Relaxed structures from a DFT study of atomic N adsorbed on Rh(111) precovered with 7.0 Cl per nm²

They can include metastable forms and reference structures, such as a clean host or a free molecule. Learned potentials proposed many of the starting structures, and made any amorphous part.

A slab (Cl7NRh64), relaxed in rev-vdW-DF2 with the first 32 atoms held:
72
Lattice="10.7803 0 0 -5.3901 9.336 0 0 0 22.5" pbc="T T F"
Rh 0 1.556 6
Rh 2.695 1.556 6
Rh 5.39 1.556 6
Rh 8.085 1.556 6
Rh -1.347 3.89 6
Rh 1.347 3.89 6
Rh 4.043 3.89 6
Rh 6.738 3.89 6
Rh -2.695 6.224 6
Rh 0 6.224 6
Rh 2.695 6.224 6
Rh 5.39 6.224 6
Rh -4.043 8.558 6
Rh -1.348 8.558 6
Rh 1.348 8.558 6
Rh 4.043 8.558 6
Rh 1.347 0.778 8.2
Rh 4.043 0.778 8.2
Rh 6.738 0.778 8.2
Rh 9.433 0.778 8.2
Rh 0 3.112 8.2
Rh 2.695 3.112 8.2
Rh 5.39 3.112 8.2
Rh 8.085 3.112 8.2
Rh -1.347 5.446 8.2
Rh 1.347 5.446 8.2
Rh 4.043 5.446 8.2
Rh 6.738 5.446 8.2
Rh -2.695 7.78 8.2
Rh 0 7.78 8.2
Rh 2.695 7.78 8.2
Rh 5.39 7.78 8.2
Rh 2.691 0.001 10.329
Rh -0.001 0.008 10.392
Rh 1.354 2.335 10.353
Rh 4.047 2.343 10.408
Rh 6.729 2.325 10.354
Rh 9.429 2.334 10.351
Rh -2.693 4.675 10.353
Rh -0.002 4.672 10.39
Rh 2.683 4.666 10.382
Rh 5.393 4.668 10.367
Rh -1.342 7.014 10.369
Rh 1.354 6.998 10.404
Rh 4.041 7.02 10.381
Rh 6.728 6.998 10.414
Rh -0.003 9.323 10.371
Rh 2.697 9.333 10.409
Rh 0.015 1.568 12.55
Rh 2.714 1.554 12.534
Rh 8.093 1.551 12.526
Rh 1.363 3.84 12.541
Rh -1.356 3.897 12.506
Rh 6.72 3.896 12.524
Rh -4.051 8.553 12.544
Rh -1.404 8.585 12.512
Rh 5.368 1.557 12.552
Rh 4.058 3.862 12.552
Rh -2.711 6.237 12.555
Rh 2.721 6.207 12.608
Rh 5.419 6.221 12.554
Rh 4.091 8.599 12.579
Rh -0.046 6.209 12.665
Rh 1.341 8.605 12.676
N 1.384 6.973 13.668
Cl 2.553 0.036 14.442
Cl 7.977 3.113 14.384
Cl 0.605 2.881 14.54
Cl 4.248 5.292 14.472
Cl 5.922 0.538 14.611
Cl -1.539 6.192 14.611
Cl 4.192 8.857 14.837

A slab (Cl7NRh64), relaxed in rev-vdW-DF2 with the first 32 atoms held:
72
Lattice="10.7803 0 0 -5.3901 9.336 0 0 0 22.5" pbc="T T F"
Rh 0 1.556 6
Rh 2.695 1.556 6
Rh 5.39 1.556 6
Rh 8.085 1.556 6
Rh -1.347 3.89 6
Rh 1.347 3.89 6
Rh 4.043 3.89 6
Rh 6.738 3.89 6
Rh -2.695 6.224 6
Rh 0 6.224 6
Rh 2.695 6.224 6
Rh 5.39 6.224 6
Rh -4.043 8.558 6
Rh -1.348 8.558 6
Rh 1.348 8.558 6
Rh 4.043 8.558 6
Rh 1.347 0.778 8.2
Rh 4.043 0.778 8.2
Rh 6.738 0.778 8.2
Rh 9.433 0.778 8.2
Rh 0 3.112 8.2
Rh 2.695 3.112 8.2
Rh 5.39 3.112 8.2
Rh 8.085 3.112 8.2
Rh -1.347 5.446 8.2
Rh 1.347 5.446 8.2
Rh 4.043 5.446 8.2
Rh 6.738 5.446 8.2
Rh -2.695 7.78 8.2
Rh 0 7.78 8.2
Rh 2.695 7.78 8.2
Rh 5.39 7.78 8.2
Rh -0.013 9.331 10.349
Rh 0.004 0.004 10.362
Rh 2.691 0.015 10.374
Rh 8.089 0.006 10.378
Rh 1.336 2.33 10.367
Rh 6.734 2.325 10.374
Rh -1.356 2.351 10.387
Rh 4.041 2.35 10.383
Rh -2.693 4.685 10.385
Rh 0.008 4.671 10.386
Rh 2.684 4.676 10.364
Rh 5.388 4.663 10.366
Rh -1.34 7.018 10.396
Rh 1.351 6.99 10.387
Rh 4.038 7.023 10.379
Rh 6.735 6.995 10.371
Rh -0.01 1.533 12.543
Rh 2.664 1.571 12.543
Rh 1.342 3.83 12.539
Rh -1.334 3.903 12.539
Rh 4.066 3.883 12.525
Rh 6.733 3.875 12.547
Rh 5.41 6.212 12.521
Rh -4.04 8.54 12.541
Rh -1.365 8.603 12.532
Rh 4.077 8.589 12.534
Rh 5.374 1.539 12.554
Rh 8.039 1.579 12.569
Rh -2.726 6.243 12.558
Rh 2.729 6.224 12.622
Rh 1.36 8.617 12.578
Rh -0.021 6.204 12.676
N 1.381 7.086 13.637
Cl 9.936 0.417 14.539
Cl 2.017 2.702 14.546
Cl 4.226 5.39 14.466
Cl -3.452 7.391 14.548
Cl 4.713 0.329 14.552
Cl 7.265 2.789 14.563
Cl -0.837 4.966 14.605

A slab (Cl7NRh64), relaxed in rev-vdW-DF2 with the first 32 atoms held:
72
Lattice="10.7803 0 0 -5.3901 9.336 0 0 0 22.5" pbc="T T F"
Rh 0 1.556 6
Rh 2.695 1.556 6
Rh 5.39 1.556 6
Rh 8.085 1.556 6
Rh -1.347 3.89 6
Rh 1.347 3.89 6
Rh 4.043 3.89 6
Rh 6.738 3.89 6
Rh -2.695 6.224 6
Rh 0 6.224 6
Rh 2.695 6.224 6
Rh 5.39 6.224 6
Rh -4.043 8.558 6
Rh -1.348 8.558 6
Rh 1.348 8.558 6
Rh 4.043 8.558 6
Rh 1.347 0.778 8.2
Rh 4.043 0.778 8.2
Rh 6.738 0.778 8.2
Rh 9.433 0.778 8.2
Rh 0 3.112 8.2
Rh 2.695 3.112 8.2
Rh 5.39 3.112 8.2
Rh 8.085 3.112 8.2
Rh -1.347 5.446 8.2
Rh 1.347 5.446 8.2
Rh 4.043 5.446 8.2
Rh 6.738 5.446 8.2
Rh -2.695 7.78 8.2
Rh 0 7.78 8.2
Rh 2.695 7.78 8.2
Rh 5.39 7.78 8.2
Rh 0.005 0.001 10.358
Rh 2.692 0.012 10.375
Rh 1.338 2.329 10.36
Rh 4.049 2.348 10.389
Rh 6.743 2.323 10.403
Rh -1.357 2.353 10.378
Rh -2.697 4.68 10.394
Rh 0.007 4.675 10.384
Rh 2.687 4.674 10.364
Rh 5.391 4.659 10.367
Rh -1.344 7.013 10.401
Rh 1.347 6.987 10.388
Rh 4.039 7.016 10.374
Rh 6.734 6.991 10.374
Rh -0.013 9.332 10.35
Rh 2.694 9.332 10.354
Rh 0.004 1.548 12.518
Rh 2.664 1.57 12.544
Rh 1.344 3.833 12.535
Rh -1.349 3.895 12.543
Rh 4.065 3.878 12.527
Rh 5.402 6.219 12.526
Rh -4.044 8.545 12.546
Rh -1.367 8.607 12.536
Rh 4.074 8.567 12.515
Rh 5.398 1.546 12.57
Rh 8.063 1.56 12.56
Rh 6.743 3.859 12.576
Rh -2.736 6.24 12.567
Rh 2.717 6.22 12.626
Rh 1.348 8.607 12.573
Rh -0.03 6.203 12.681
N 1.365 7.082 13.646
Cl 9.441 0.702 14.413
Cl 4.742 0.336 14.549
Cl 1.927 2.646 14.544
Cl 4.129 5.41 14.45
Cl -0.897 4.966 14.596
Cl -3.524 7.427 14.555
Cl 6.798 3.394 14.813

A slab (Cl7NRh64), relaxed in rev-vdW-DF2 with the first 32 atoms held:
72
Lattice="10.7803 0 0 -5.3901 9.336 0 0 0 22.5" pbc="T T F"
Rh 0 1.556 6
Rh 2.695 1.556 6
Rh 5.39 1.556 6
Rh 8.085 1.556 6
Rh -1.347 3.89 6
Rh 1.347 3.89 6
Rh 4.043 3.89 6
Rh 6.738 3.89 6
Rh -2.695 6.224 6
Rh 0 6.224 6
Rh 2.695 6.224 6
Rh 5.39 6.224 6
Rh -4.043 8.558 6
Rh -1.348 8.558 6
Rh 1.348 8.558 6
Rh 4.043 8.558 6
Rh 1.347 0.778 8.2
Rh 4.043 0.778 8.2
Rh 6.738 0.778 8.2
Rh 9.433 0.778 8.2
Rh 0 3.112 8.2
Rh 2.695 3.112 8.2
Rh 5.39 3.112 8.2
Rh 8.085 3.112 8.2
Rh -1.347 5.446 8.2
Rh 1.347 5.446 8.2
Rh 4.043 5.446 8.2
Rh 6.738 5.446 8.2
Rh -2.695 7.78 8.2
Rh 0 7.78 8.2
Rh 2.695 7.78 8.2
Rh 5.39 7.78 8.2
Rh -1.35 7.015 10.35
Rh -0.001 0.01 10.36
Rh 1.349 2.329 10.358
Rh 4.05 2.343 10.375
Rh 6.726 2.33 10.394
Rh 9.411 2.333 10.378
Rh -2.683 4.669 10.404
Rh 0.003 4.671 10.353
Rh 2.681 4.664 10.374
Rh 5.398 4.672 10.368
Rh 1.36 7.01 10.388
Rh 4.033 7.005 10.364
Rh 6.728 6.99 10.389
Rh -2.708 9.332 10.374
Rh -0.008 9.327 10.401
Rh 2.693 9.326 10.384
Rh 0.009 1.556 12.518
Rh 2.705 1.563 12.546
Rh 8.08 1.555 12.542
Rh 1.355 3.858 12.515
Rh 4.053 3.882 12.526
Rh 5.411 6.21 12.527
Rh -1.4 8.55 12.536
Rh -4.07 8.578 12.544
Rh 4.09 8.589 12.535
Rh 5.355 1.583 12.567
Rh -1.361 3.907 12.559
Rh 6.767 3.901 12.577
Rh -2.683 6.222 12.57
Rh -0.043 6.198 12.572
Rh 2.71 6.207 12.625
Rh 1.35 8.595 12.679
N 1.286 6.947 13.644
Cl 0.065 3.142 14.413
Cl 4.113 5.386 14.451
Cl -1.968 7.395 14.549
Cl 5.408 8.672 14.544
Cl 7.376 0.626 14.595
Cl 3.933 1.673 14.555
Cl 7.194 4.077 14.814

A slab (Cl7NRh64), relaxed in rev-vdW-DF2 with the first 32 atoms held:
72
Lattice="10.7803 0 0 -5.3901 9.336 0 0 0 22.5" pbc="T T F"
Rh 0 1.556 6
Rh 2.695 1.556 6
Rh 5.39 1.556 6
Rh 8.085 1.556 6
Rh -1.347 3.89 6
Rh 1.347 3.89 6
Rh 4.043 3.89 6
Rh 6.738 3.89 6
Rh -2.695 6.224 6
Rh 0 6.224 6
Rh 2.695 6.224 6
Rh 5.39 6.224 6
Rh -4.043 8.558 6
Rh -1.348 8.558 6
Rh 1.348 8.558 6
Rh 4.043 8.558 6
Rh 1.347 0.778 8.2
Rh 4.043 0.778 8.2
Rh 6.738 0.778 8.2
Rh 9.433 0.778 8.2
Rh 0 3.112 8.2
Rh 2.695 3.112 8.2
Rh 5.39 3.112 8.2
Rh 8.085 3.112 8.2
Rh -1.347 5.446 8.2
Rh 1.347 5.446 8.2
Rh 4.043 5.446 8.2
Rh 6.738 5.446 8.2
Rh -2.695 7.78 8.2
Rh 0 7.78 8.2
Rh 2.695 7.78 8.2
Rh 5.39 7.78 8.2
Rh 6.735 2.333 10.333
Rh 0 0.007 10.353
Rh 2.701 0.003 10.39
Rh 5.374 0.009 10.37
Rh -1.353 2.343 10.385
Rh 1.336 2.329 10.421
Rh 4.037 2.324 10.371
Rh 0 4.666 10.352
Rh 2.7 4.667 10.355
Rh 5.374 4.674 10.398
Rh 8.065 4.67 10.351
Rh -4.031 6.993 10.388
Rh -1.349 7.003 10.386
Rh 1.348 7.01 10.358
Rh 4.044 7.01 10.417
Rh 2.691 9.33 10.395
Rh 5.425 1.577 12.511
Rh 8.06 1.57 12.523
Rh 1.32 3.881 12.535
Rh 4.046 3.886 12.545
Rh 6.712 3.888 12.526
Rh -2.714 6.174 12.544
Rh 0.005 6.228 12.497
Rh 2.714 6.242 12.547
Rh -0.047 1.591 12.564
Rh -1.362 3.898 12.556
Rh 5.375 6.221 12.588
Rh -4.098 8.507 12.567
Rh 1.351 8.566 12.555
Rh 4.04 8.559 12.576
Rh 2.679 1.589 12.685
Rh -1.316 8.538 12.675
N -2.796 9.262 13.641
Cl 6.806 2.389 14.437
Cl 1.428 5.434 14.392
Cl 9.977 0.51 14.539
Cl -1.929 5.144 14.53
Cl 3.433 2.848 14.604
Cl 0.192 8.523 14.615
Cl 5.27 6.181 14.86
